Relaxed structures from a DFT study of the fcc Cu(001) / 7 N atoms per nm² / fcc Cu(001) junction

They can include metastable forms and reference structures, such as a clean host or a free molecule. Learned potentials proposed many of the starting structures, and made any amorphous part.

The stack (Cu126N4), relaxed in r2SCAN under constraints:
130
Lattice="7.5851 0 0 0 7.5851 0 0 0 37" pbc="T T F"
Cu 1.264 1.264 6.5
Cu 3.793 1.264 6.5
Cu 6.321 1.264 6.5
Cu 1.264 3.793 6.5
Cu 3.793 3.793 6.5
Cu 6.321 3.793 6.5
Cu 1.264 6.321 6.5
Cu 3.793 6.321 6.5
Cu 6.321 6.321 6.5
Cu 0 0 8.288
Cu 2.528 0 8.288
Cu 5.057 0 8.288
Cu 0 2.528 8.288
Cu 2.528 2.528 8.288
Cu 5.057 2.528 8.288
Cu 0 5.057 8.288
Cu 2.528 5.057 8.288
Cu 5.057 5.057 8.288
Cu 1.264 1.264 10.076
Cu 3.793 1.264 10.076
Cu 6.321 1.264 10.076
Cu 1.264 3.793 10.076
Cu 3.793 3.793 10.076
Cu 6.321 3.793 10.076
Cu 1.264 6.321 10.076
Cu 3.793 6.321 10.076
Cu 6.321 6.321 10.076
Cu 0.002 -0.001 11.869
Cu 2.529 0.001 11.869
Cu 5.058 0.002 11.868
Cu 0 2.528 11.868
Cu 2.529 2.529 11.869
Cu 5.056 2.528 11.869
Cu 2.527 5.054 11.868
Cu 5.056 5.056 11.869
Cu 7.583 5.057 11.869
Cu 1.263 1.269 13.661
Cu 3.792 1.27 13.658
Cu 6.331 1.268 13.654
Cu 1.254 3.789 13.654
Cu 3.793 3.787 13.658
Cu 6.322 3.787 13.661
Cu 1.262 6.316 13.658
Cu 3.793 6.321 13.653
Cu 6.323 6.326 13.658
Cu 5.064 0.009 15.435
Cu 2.521 5.047 15.435
Cu 5.052 5.063 15.416
Cu 2.533 7.579 15.416
Cu 0.012 0 15.453
Cu 0 2.528 15.488
Cu 2.52 2.543 15.455
Cu 5.065 2.514 15.455
Cu 7.574 5.056 15.453
Cu 3.837 1.308 17.246
Cu 3.748 3.749 17.246
Cu 1.255 6.304 17.232
Cu 6.33 6.338 17.232
Cu 1.269 1.324 17.281
Cu 6.358 1.283 17.281
Cu 6.316 3.732 17.281
Cu 1.227 3.773 17.281
Cu 3.793 6.321 17.29
N 2.553 0.067 18.06
N 5.032 4.989 18.06
N 6.346 0.067 18.816
N 1.239 4.989 18.816
Cu 0.045 1.308 19.631
Cu 2.566 1.283 19.596
Cu 5.062 1.324 19.595
Cu 2.523 3.732 19.595
Cu 7.54 3.749 19.631
Cu 5.019 3.773 19.595
Cu 0 6.321 19.587
Cu 2.537 6.338 19.645
Cu 5.048 6.304 19.645
Cu 1.271 0.009 21.442
Cu 3.804 0 21.424
Cu 1.272 2.513 21.422
Cu 3.793 2.528 21.389
Cu 6.313 2.543 21.422
Cu 6.314 5.047 21.442
Cu 3.781 5.056 21.424
Cu 1.26 5.062 21.461
Cu 6.326 7.579 21.461
Cu -0.001 1.27 23.219
Cu 2.539 1.268 23.223
Cu 5.055 1.269 23.216
Cu 0.001 3.787 23.219
Cu 2.53 3.787 23.216
Cu 5.046 3.789 23.223
Cu 0 6.321 23.224
Cu 2.531 6.325 23.219
Cu 5.054 6.316 23.219
Cu 1.265 0.002 25.009
Cu 6.321 0.001 25.008
Cu 1.264 2.528 25.008
Cu 3.793 2.528 25.009
Cu 6.321 2.529 25.008
Cu 1.264 5.056 25.008
Cu 3.791 5.057 25.008
Cu 6.32 5.054 25.009
Cu 3.795 7.584 25.008
Cu 0 1.264 26.802
Cu 2.528 1.264 26.802
Cu 5.057 1.264 26.802
Cu 0 3.792 26.802
Cu 2.528 3.792 26.802
Cu 5.057 3.792 26.802
Cu 0 6.321 26.802
Cu 2.528 6.321 26.802
Cu 5.057 6.321 26.802
Cu 1.264 0 28.589
Cu 3.793 0 28.589
Cu 6.321 0 28.589
Cu 1.264 2.528 28.589
Cu 3.793 2.528 28.589
Cu 6.321 2.528 28.589
Cu 1.264 5.057 28.589
Cu 3.793 5.057 28.589
Cu 6.321 5.057 28.589
Cu 0 1.264 30.377
Cu 2.528 1.264 30.377
Cu 5.057 1.264 30.377
Cu 0 3.792 30.377
Cu 2.528 3.792 30.377
Cu 5.057 3.792 30.377
Cu 0 6.321 30.377
Cu 2.528 6.321 30.377
Cu 5.057 6.321 30.377

The stack (Cu126N4), relaxed in r2SCAN under constraints:
130
Lattice="7.5851 0 0 0 7.5851 0 0 0 37" pbc="T T F"
Cu 1.264 1.264 6.5
Cu 3.793 1.264 6.5
Cu 6.321 1.264 6.5
Cu 1.264 3.793 6.5
Cu 3.793 3.793 6.5
Cu 6.321 3.793 6.5
Cu 1.264 6.321 6.5
Cu 3.793 6.321 6.5
Cu 6.321 6.321 6.5
Cu 0 0 8.288
Cu 2.528 0 8.288
Cu 5.057 0 8.288
Cu 0 2.528 8.288
Cu 2.528 2.528 8.288
Cu 5.057 2.528 8.288
Cu 0 5.057 8.288
Cu 2.528 5.057 8.288
Cu 5.057 5.057 8.288
Cu 1.264 1.264 10.076
Cu 3.793 1.264 10.076
Cu 6.321 1.264 10.076
Cu 1.264 3.793 10.076
Cu 3.793 3.793 10.076
Cu 6.321 3.793 10.076
Cu 1.264 6.321 10.076
Cu 3.793 6.321 10.076
Cu 6.321 6.321 10.076
Cu 0 0 11.869
Cu 2.529 2.529 11.869
Cu 5.06 2.531 11.863
Cu 7.581 2.527 11.867
Cu 2.531 5.059 11.863
Cu 5.057 5.057 11.859
Cu 7.583 5.057 11.865
Cu 2.527 7.581 11.867
Cu 5.058 7.583 11.865
Cu 1.261 1.26 13.647
Cu 3.8 1.261 13.649
Cu 1.261 3.8 13.65
Cu 6.312 1.265 13.659
Cu 3.799 3.799 13.651
Cu 6.318 3.799 13.66
Cu 1.265 6.312 13.659
Cu 3.799 6.318 13.66
Cu 6.318 6.318 13.661
Cu 0.006 0.006 15.441
Cu 2.525 2.525 15.376
Cu 7.581 5.053 15.438
Cu 5.053 7.58 15.437
Cu 7.561 2.519 15.454
Cu 5.069 2.562 15.467
Cu 5.047 5.046 15.491
Cu 2.563 5.068 15.467
Cu 2.519 7.561 15.454
Cu 1.158 1.157 17.305
N 2.543 2.542 17.316
Cu 3.806 1.277 17.371
Cu 6.367 1.38 17.352
Cu 6.24 3.731 17.428
Cu 1.281 3.807 17.371
Cu 3.732 6.238 17.43
Cu 6.345 6.343 17.411
Cu 1.38 6.368 17.351
N 5.066 0.01 17.465
Cu 3.878 3.877 17.47
N 0.012 5.065 17.468
N 1.197 1.197 19.317
Cu 7.448 2.548 19.406
Cu 2.582 2.581 19.427
Cu 5.036 2.554 19.396
Cu 2.554 5.035 19.397
Cu 5.04 5.039 19.399
Cu 2.547 7.447 19.406
Cu 7.458 7.458 19.443
Cu 7.571 5.009 19.452
Cu 5.009 7.57 19.45
Cu 3.78 1.246 21.244
Cu 1.247 3.779 21.245
Cu 3.779 3.778 21.245
Cu 6.289 3.776 21.245
Cu 3.777 6.288 21.245
Cu 1.238 1.238 21.284
Cu 6.259 1.238 21.254
Cu 1.239 6.258 21.255
Cu 6.276 6.276 21.259
Cu 2.503 2.501 23.043
Cu 5.031 2.506 23.044
Cu 7.554 2.499 23.041
Cu 2.508 5.029 23.043
Cu 7.557 5.024 23.044
Cu 2.5 7.553 23.041
Cu 5.025 7.556 23.044
Cu 7.555 7.554 23.045
Cu 5.026 5.025 23.053
Cu 1.236 1.234 24.83
Cu 3.765 1.236 24.828
Cu 6.291 1.235 24.83
Cu 1.238 3.764 24.828
Cu 3.762 3.761 24.833
Cu 6.296 3.763 24.832
Cu 1.237 6.289 24.83
Cu 3.764 6.294 24.832
Cu 6.295 6.293 24.826
Cu 2.501 2.499 26.619
Cu 5.029 2.499 26.619
Cu 7.557 2.499 26.619
Cu 2.501 5.028 26.619
Cu 5.029 5.028 26.619
Cu 7.557 5.028 26.619
Cu 2.501 7.556 26.619
Cu 5.029 7.556 26.619
Cu 7.557 7.556 26.619
Cu 1.236 1.235 28.407
Cu 3.765 1.235 28.407
Cu 6.293 1.235 28.407
Cu 1.236 3.763 28.407
Cu 3.765 3.763 28.407
Cu 6.293 3.763 28.407
Cu 1.236 6.292 28.407
Cu 3.765 6.292 28.407
Cu 6.293 6.292 28.407
Cu 2.501 2.499 30.195
Cu 5.029 2.499 30.195
Cu 7.557 2.499 30.195
Cu 2.501 5.028 30.195
Cu 5.029 5.028 30.195
Cu 7.557 5.028 30.195
Cu 2.501 7.556 30.195
Cu 5.029 7.556 30.195
Cu 7.557 7.556 30.195

The stack (Cu126N4), relaxed in r2SCAN under constraints:
130
Lattice="7.5851 0 0 0 7.5851 0 0 0 37" pbc="T T F"
Cu 1.264 1.264 6.5
Cu 3.793 1.264 6.5
Cu 6.321 1.264 6.5
Cu 1.264 3.793 6.5
Cu 3.793 3.793 6.5
Cu 6.321 3.793 6.5
Cu 1.264 6.321 6.5
Cu 3.793 6.321 6.5
Cu 6.321 6.321 6.5
Cu 0 0 8.288
Cu 2.528 0 8.288
Cu 5.057 0 8.288
Cu 0 2.528 8.288
Cu 2.528 2.528 8.288
Cu 5.057 2.528 8.288
Cu 0 5.057 8.288
Cu 2.528 5.057 8.288
Cu 5.057 5.057 8.288
Cu 1.264 1.264 10.076
Cu 3.793 1.264 10.076
Cu 6.321 1.264 10.076
Cu 1.264 3.793 10.076
Cu 3.793 3.793 10.076
Cu 6.321 3.793 10.076
Cu 1.264 6.321 10.076
Cu 3.793 6.321 10.076
Cu 6.321 6.321 10.076
Cu 5.06 -0.001 11.87
Cu 7.583 0 11.867
Cu 2.531 2.528 11.867
Cu 5.054 2.529 11.87
Cu 7.584 2.53 11.868
Cu 0.002 5.057 11.87
Cu 2.527 5.056 11.87
Cu 5.057 5.057 11.868
Cu 2.53 7.584 11.868
Cu 1.264 1.264 13.651
Cu 3.79 1.256 13.656
Cu 6.323 1.272 13.656
Cu 1.263 3.785 13.656
Cu 3.784 3.792 13.661
Cu 6.321 3.793 13.657
Cu 1.265 6.329 13.656
Cu 3.792 6.321 13.657
Cu 6.329 6.321 13.661
Cu 0.007 0.026 15.45
Cu 5.077 0.004 15.44
Cu 2.522 2.502 15.45
Cu 5.037 2.525 15.44
Cu 0.023 5.055 15.446
Cu 2.505 5.058 15.446
Cu 5.057 5.057 15.416
Cu 7.577 2.534 15.469
Cu 2.537 7.58 15.47
Cu 3.734 3.758 17.214
Cu 6.331 3.777 17.244
Cu 3.783 6.337 17.244
Cu 6.38 6.355 17.214
Cu 3.775 1.206 17.261
Cu 1.264 1.264 17.275
Cu 6.338 1.323 17.26
Cu 1.228 3.737 17.261
Cu 1.301 6.376 17.261
N 5.057 5.057 17.995
N 5.057 1.265 18.79
N 2.444 3.71 18.828
N 0.085 6.403 18.829
Cu 6.394 0.065 19.527
Cu 3.72 2.464 19.529
Cu 1.265 5.056 19.5
Cu 1.382 0.049 19.594
Cu 1.148 2.479 19.594
Cu 6.296 2.575 19.616
Cu 6.305 5.043 19.598
Cu 3.809 5.071 19.598
Cu 3.819 7.539 19.616
Cu 0.004 1.267 21.413
Cu 2.525 1.261 21.413
Cu 5.057 1.264 21.448
Cu 2.52 3.793 21.423
Cu 5.041 3.79 21.411
Cu 7.563 3.803 21.397
Cu 0.009 6.321 21.422
Cu 2.551 6.31 21.397
Cu 5.074 6.324 21.411
Cu 1.259 2.533 23.198
Cu 3.786 2.53 23.201
Cu 6.32 2.531 23.202
Cu 1.265 5.057 23.192
Cu 3.794 5.055 23.201
Cu 6.32 5.058 23.2
Cu 1.27 7.58 23.198
Cu 3.794 7.582 23.202
Cu 6.329 7.584 23.201
Cu 0.003 1.265 24.988
Cu 2.526 1.263 24.988
Cu 5.057 1.264 24.988
Cu 2.526 3.793 24.991
Cu 5.057 3.793 24.989
Cu 7.584 3.793 24.988
Cu 0.003 6.32 24.991
Cu 2.531 6.32 24.988
Cu 5.057 6.321 24.989
Cu 1.265 0 26.782
Cu 3.793 0 26.782
Cu 6.321 0 26.782
Cu 1.265 2.528 26.782
Cu 3.793 2.528 26.782
Cu 6.321 2.528 26.782
Cu 1.265 5.057 26.782
Cu 3.793 5.057 26.782
Cu 6.321 5.057 26.782
Cu 0 1.264 28.57
Cu 2.529 1.264 28.57
Cu 5.057 1.264 28.57
Cu 0 3.792 28.57
Cu 2.529 3.792 28.57
Cu 5.057 3.792 28.57
Cu 0 6.321 28.57
Cu 2.529 6.321 28.57
Cu 5.057 6.321 28.57
Cu 1.265 0 30.358
Cu 3.793 0 30.358
Cu 6.321 0 30.358
Cu 1.265 2.528 30.358
Cu 3.793 2.528 30.358
Cu 6.321 2.528 30.358
Cu 1.265 5.057 30.358
Cu 3.793 5.057 30.358
Cu 6.321 5.057 30.358

The stack (Cu126N4), relaxed in r2SCAN under constraints:
130
Lattice="7.5851 0 0 0 7.5851 0 0 0 37" pbc="T T F"
Cu 1.264 1.264 6.5
Cu 3.793 1.264 6.5
Cu 6.321 1.264 6.5
Cu 1.264 3.793 6.5
Cu 3.793 3.793 6.5
Cu 6.321 3.793 6.5
Cu 1.264 6.321 6.5
Cu 3.793 6.321 6.5
Cu 6.321 6.321 6.5
Cu 0 0 8.288
Cu 2.528 0 8.288
Cu 5.057 0 8.288
Cu 0 2.528 8.288
Cu 2.528 2.528 8.288
Cu 5.057 2.528 8.288
Cu 0 5.057 8.288
Cu 2.528 5.057 8.288
Cu 5.057 5.057 8.288
Cu 1.264 1.264 10.076
Cu 3.793 1.264 10.076
Cu 6.321 1.264 10.076
Cu 1.264 3.793 10.076
Cu 3.793 3.793 10.076
Cu 6.321 3.793 10.076
Cu 1.264 6.321 10.076
Cu 3.793 6.321 10.076
Cu 6.321 6.321 10.076
Cu 2.527 0.003 11.872
Cu 5.059 0.003 11.868
Cu 2.532 2.528 11.867
Cu 5.056 2.53 11.866
Cu 7.583 2.527 11.867
Cu 2.528 5.056 11.869
Cu 5.058 5.053 11.867
Cu 7.582 5.058 11.871
Cu 0.001 7.584 11.866
Cu 1.265 1.269 13.661
Cu 3.793 1.264 13.663
Cu 6.323 1.265 13.662
Cu 1.263 3.791 13.656
Cu 3.793 3.794 13.661
Cu 6.323 3.791 13.663
Cu 1.262 6.32 13.652
Cu 3.795 6.32 13.652
Cu 6.316 6.32 13.66
Cu 0.008 2.536 15.44
Cu 2.523 5.061 15.434
Cu 5.049 7.581 15.432
Cu 2.55 2.537 15.457
Cu 5.045 2.546 15.462
Cu 5.049 5.035 15.464
Cu 7.582 5.066 15.462
Cu 0.014 7.567 15.45
Cu 2.519 7.581 15.454
Cu 1.349 1.196 17.313
Cu 3.793 3.793 17.345
Cu 1.384 3.902 17.32
Cu 3.688 6.192 17.317
Cu 6.382 6.228 17.333
Cu 1.25 6.332 17.282
Cu 6.32 1.263 17.397
Cu 3.737 1.369 17.354
N 0.042 2.568 17.441
Cu 6.211 3.851 17.367
N 5.015 7.542 17.421
Cu 2.536 2.551 19.183
Cu 2.581 0.087 19.278
Cu 5.011 2.562 19.323
Cu 2.61 5.016 19.288
Cu 5.032 5.035 19.303
Cu 7.447 5.018 19.321
N 1.242 6.33 19.254
Cu 5.025 0.001 19.379
Cu 7.472 0.077 19.359
Cu 7.484 2.554 19.395
N 2.455 2.553 21.115
Cu 1.102 1.223 21.236
Cu 3.808 1.204 21.206
Cu 6.242 1.271 21.224
Cu 6.246 3.818 21.215
Cu 1.102 3.882 21.227
Cu 3.812 3.896 21.216
Cu 3.786 6.337 21.213
Cu 6.256 6.329 21.216
Cu 1.216 6.341 21.251
Cu 5.006 0.012 23.056
Cu 7.516 0.004 23.062
Cu 2.458 2.548 23.096
Cu 5.005 2.549 23.056
Cu 7.486 2.548 23.062
Cu 2.473 5.1 23.055
Cu 5.01 5.082 23.056
Cu 7.515 5.089 23.059
Cu 2.471 7.583 23.058
Cu 6.256 1.281 24.85
Cu 1.198 1.283 24.856
Cu 3.729 1.282 24.852
Cu 1.199 3.814 24.853
Cu 3.728 3.814 24.854
Cu 6.256 3.813 24.855
Cu 1.203 6.34 24.86
Cu 3.735 6.34 24.854
Cu 6.257 6.34 24.86
Cu 2.465 0.019 26.648
Cu 4.993 0.019 26.648
Cu 7.521 0.019 26.648
Cu 2.465 2.548 26.648
Cu 4.993 2.548 26.648
Cu 7.521 2.548 26.648
Cu 2.465 5.076 26.648
Cu 4.993 5.076 26.648
Cu 7.521 5.076 26.648
Cu 1.201 1.283 28.435
Cu 3.729 1.283 28.435
Cu 6.257 1.283 28.435
Cu 1.201 3.812 28.435
Cu 3.729 3.812 28.435
Cu 6.257 3.812 28.435
Cu 1.201 6.34 28.435
Cu 3.729 6.34 28.435
Cu 6.257 6.34 28.435
Cu 2.465 0.019 30.223
Cu 4.993 0.019 30.223
Cu 7.521 0.019 30.223
Cu 2.465 2.548 30.223
Cu 4.993 2.548 30.223
Cu 7.521 2.548 30.223
Cu 2.465 5.076 30.223
Cu 4.993 5.076 30.223
Cu 7.521 5.076 30.223

The stack (Cu126N4), relaxed in r2SCAN under constraints:
130
Lattice="7.5851 0 0 0 7.5851 0 0 0 37" pbc="T T F"
Cu 1.264 1.264 6.5
Cu 3.793 1.264 6.5
Cu 6.321 1.264 6.5
Cu 1.264 3.793 6.5
Cu 3.793 3.793 6.5
Cu 6.321 3.793 6.5
Cu 1.264 6.321 6.5
Cu 3.793 6.321 6.5
Cu 6.321 6.321 6.5
Cu 0 0 8.288
Cu 2.528 0 8.288
Cu 5.057 0 8.288
Cu 0 2.528 8.288
Cu 2.528 2.528 8.288
Cu 5.057 2.528 8.288
Cu 0 5.057 8.288
Cu 2.528 5.057 8.288
Cu 5.057 5.057 8.288
Cu 1.264 1.264 10.076
Cu 3.793 1.264 10.076
Cu 6.321 1.264 10.076
Cu 1.264 3.793 10.076
Cu 3.793 3.793 10.076
Cu 6.321 3.793 10.076
Cu 1.264 6.321 10.076
Cu 3.793 6.321 10.076
Cu 6.321 6.321 10.076
Cu 0.007 2.536 11.869
Cu 2.525 2.543 11.864
Cu 5.062 2.53 11.871
Cu 5.058 5.045 11.874
Cu 0.006 5.054 11.883
Cu 2.525 5.064 11.864
Cu 2.517 7.584 11.862
Cu 5.053 7.571 11.868
Cu 7.584 7.584 11.858
Cu 1.253 1.293 13.646
Cu 3.782 1.271 13.601
Cu 6.323 1.244 13.653
Cu 1.31 3.833 13.695
Cu 3.785 3.791 13.683
Cu 6.341 3.759 13.669
Cu 1.248 6.347 13.697
Cu 3.759 6.296 13.652
Cu 6.329 6.304 13.654
Cu 2.437 0.086 15.419
Cu 0.069 2.538 15.416
Cu 5.106 5.001 15.4
Cu 5.046 7.463 15.39
Cu 7.531 0.013 15.502
Cu 5.059 2.483 15.465
Cu 2.554 2.595 15.544
Cu 0.014 5.056 15.498
Cu 2.545 5.156 15.578
N 3.886 1.077 16.398
Cu 6.474 3.585 17.179
N 7.011 0.012 17.434
Cu 1.349 3.783 17.427
Cu 3.983 4.093 17.382
Cu 3.523 6.921 17.514
Cu 5.944 6.017 17.606
Cu 0.944 6.47 17.559
Cu 5.479 1.252 17.727
Cu 0.527 1.576 17.698
N 2.459 5.341 17.706
Cu 2.987 1.765 17.941
N 5.569 4.284 18.712
Cu 6.913 0.198 19.546
Cu 1.861 0.3 19.627
Cu 6.906 2.761 19.579
Cu 1.922 5.342 19.626
Cu 4.355 0.355 19.72
Cu 1.808 2.816 19.707
Cu 4.402 2.874 19.656
Cu 7.014 5.269 19.709
Cu 4.411 5.475 19.736
Cu 0.564 1.521 21.427
Cu 5.674 1.564 21.439
Cu 0.623 6.594 21.425
Cu 3.118 1.595 21.451
Cu 0.619 4.062 21.476
Cu 3.136 4.11 21.471
Cu 5.676 4.082 21.523
Cu 3.129 6.637 21.469
Cu 5.698 6.644 21.471
Cu 1.866 0.301 23.234
Cu 4.402 0.311 23.246
Cu 1.865 2.818 23.25
Cu 4.397 2.823 23.249
Cu 6.933 0.291 23.258
Cu 6.934 2.81 23.259
Cu 1.874 5.354 23.262
Cu 4.406 5.371 23.252
Cu 6.941 5.356 23.261
Cu 0.61 1.557 25.045
Cu 3.135 1.562 25.041
Cu 5.664 1.562 25.042
Cu 0.609 4.086 25.043
Cu 3.14 4.09 25.036
Cu 5.665 4.09 25.038
Cu 0.613 6.62 25.04
Cu 3.138 6.625 25.037
Cu 5.665 6.62 25.045
Cu 1.874 0.298 26.834
Cu 4.402 0.298 26.834
Cu 6.93 0.298 26.834
Cu 1.874 2.826 26.834
Cu 4.402 2.826 26.834
Cu 6.93 2.826 26.834
Cu 1.874 5.354 26.834
Cu 4.402 5.354 26.834
Cu 6.93 5.354 26.834
Cu 0.609 1.562 28.622
Cu 3.138 1.562 28.622
Cu 5.666 1.562 28.622
Cu 0.609 4.09 28.622
Cu 3.138 4.09 28.622
Cu 5.666 4.09 28.622
Cu 0.609 6.618 28.622
Cu 3.138 6.618 28.622
Cu 5.666 6.618 28.622
Cu 1.874 0.298 30.41
Cu 4.402 0.298 30.41
Cu 6.93 0.298 30.41
Cu 1.874 2.826 30.41
Cu 4.402 2.826 30.41
Cu 6.93 2.826 30.41
Cu 1.874 5.354 30.41
Cu 4.402 5.354 30.41
Cu 6.93 5.354 30.41

The stack (Cu126N4), relaxed in r2SCAN under constraints:
130
Lattice="7.5851 0 0 0 7.5851 0 0 0 37" pbc="T T F"
Cu 1.264 1.264 6.5
Cu 3.793 1.264 6.5
Cu 6.321 1.264 6.5
Cu 1.264 3.793 6.5
Cu 3.793 3.793 6.5
Cu 6.321 3.793 6.5
Cu 1.264 6.321 6.5
Cu 3.793 6.321 6.5
Cu 6.321 6.321 6.5
Cu 0 0 8.288
Cu 2.528 0 8.288
Cu 5.057 0 8.288
Cu 0 2.528 8.288
Cu 2.528 2.528 8.288
Cu 5.057 2.528 8.288
Cu 0 5.057 8.288
Cu 2.528 5.057 8.288
Cu 5.057 5.057 8.288
Cu 1.264 1.264 10.076
Cu 3.793 1.264 10.076
Cu 6.321 1.264 10.076
Cu 1.264 3.793 10.076
Cu 3.793 3.793 10.076
Cu 6.321 3.793 10.076
Cu 1.264 6.321 10.076
Cu 3.793 6.321 10.076
Cu 6.321 6.321 10.076
Cu 2.528 0.003 11.869
Cu 5.055 0.002 11.862
Cu 7.584 0.002 11.866
Cu 2.528 2.529 11.869
Cu 5.058 2.529 11.87
Cu 7.583 2.53 11.87
Cu 0.002 5.058 11.863
Cu 2.528 5.058 11.866
Cu 5.059 5.058 11.865
Cu 1.264 6.322 13.65
Cu 3.791 6.324 13.647
Cu 1.264 1.267 13.66
Cu 3.791 1.267 13.652
Cu 6.318 1.257 13.655
Cu 1.266 3.799 13.65
Cu 3.791 3.798 13.655
Cu 6.324 3.804 13.653
Cu 6.324 6.322 13.654
Cu 2.528 0.005 15.441
Cu 2.527 2.541 15.439
Cu 5.06 2.531 15.421
Cu 7.579 2.538 15.417
Cu 2.527 5.067 15.445
Cu 5.058 5.069 15.421
Cu 0.003 7.578 15.429
Cu 5.044 7.573 15.441
Cu 0.013 5.064 15.455
Cu 3.771 1.284 17.218
Cu 6.256 1.305 17.209
Cu 1.271 1.361 17.239
Cu 3.793 3.739 17.23
Cu 6.386 3.736 17.245
Cu 1.284 3.786 17.244
Cu 1.293 6.301 17.268
Cu 3.772 6.361 17.264
Cu 6.324 6.31 17.355
N 7.558 0.082 17.992
N 5.095 4.972 18.043
N 2.519 6.353 18.928
Cu 5.1 2.385 19.1
Cu 2.518 2.559 19.087
Cu 0.043 2.649 19.2
Cu 3.82 0.13 19.498
Cu 1.268 4.918 19.508
Cu 1.244 0.191 19.572
Cu 6.333 0.156 19.553
Cu 6.369 4.923 19.558
Cu 3.832 5.035 19.606
N 3.803 2.585 20.587
Cu 0.003 6.35 21.318
Cu 2.528 6.374 21.338
Cu 5.1 6.363 21.338
Cu 2.502 1.299 21.407
Cu 5.089 1.26 21.403
Cu 7.584 1.332 21.393
Cu 0.027 3.834 21.391
Cu 5.114 3.826 21.412
Cu 2.52 3.858 21.412
Cu 1.272 0.034 23.151
Cu 3.802 0.024 23.173
Cu 6.337 0.029 23.168
Cu 1.266 2.577 23.199
Cu 3.807 2.562 23.238
Cu 6.344 2.564 23.198
Cu 1.283 5.112 23.163
Cu 3.811 5.113 23.161
Cu 6.34 5.099 23.162
Cu 0.016 1.298 24.969
Cu 2.535 1.297 24.966
Cu 5.072 1.295 24.965
Cu 0.014 3.842 24.971
Cu 2.542 3.842 24.965
Cu 5.073 3.841 24.965
Cu 0.014 6.363 24.954
Cu 2.543 6.363 24.967
Cu 5.072 6.359 24.963
Cu 1.278 0.042 26.755
Cu 3.806 0.042 26.755
Cu 6.335 0.042 26.755
Cu 1.278 2.57 26.755
Cu 3.806 2.57 26.755
Cu 6.335 2.57 26.755
Cu 1.278 5.099 26.755
Cu 3.806 5.099 26.755
Cu 6.335 5.099 26.755
Cu 0.014 1.306 28.543
Cu 2.542 1.306 28.543
Cu 5.07 1.306 28.543
Cu 0.014 3.835 28.543
Cu 2.542 3.835 28.543
Cu 5.07 3.835 28.543
Cu 0.014 6.363 28.543
Cu 2.542 6.363 28.543
Cu 5.07 6.363 28.543
Cu 1.278 0.042 30.331
Cu 3.806 0.042 30.331
Cu 6.335 0.042 30.331
Cu 1.278 2.57 30.331
Cu 3.806 2.57 30.331
Cu 6.335 2.57 30.331
Cu 1.278 5.099 30.331
Cu 3.806 5.099 30.331
Cu 6.335 5.099 30.331
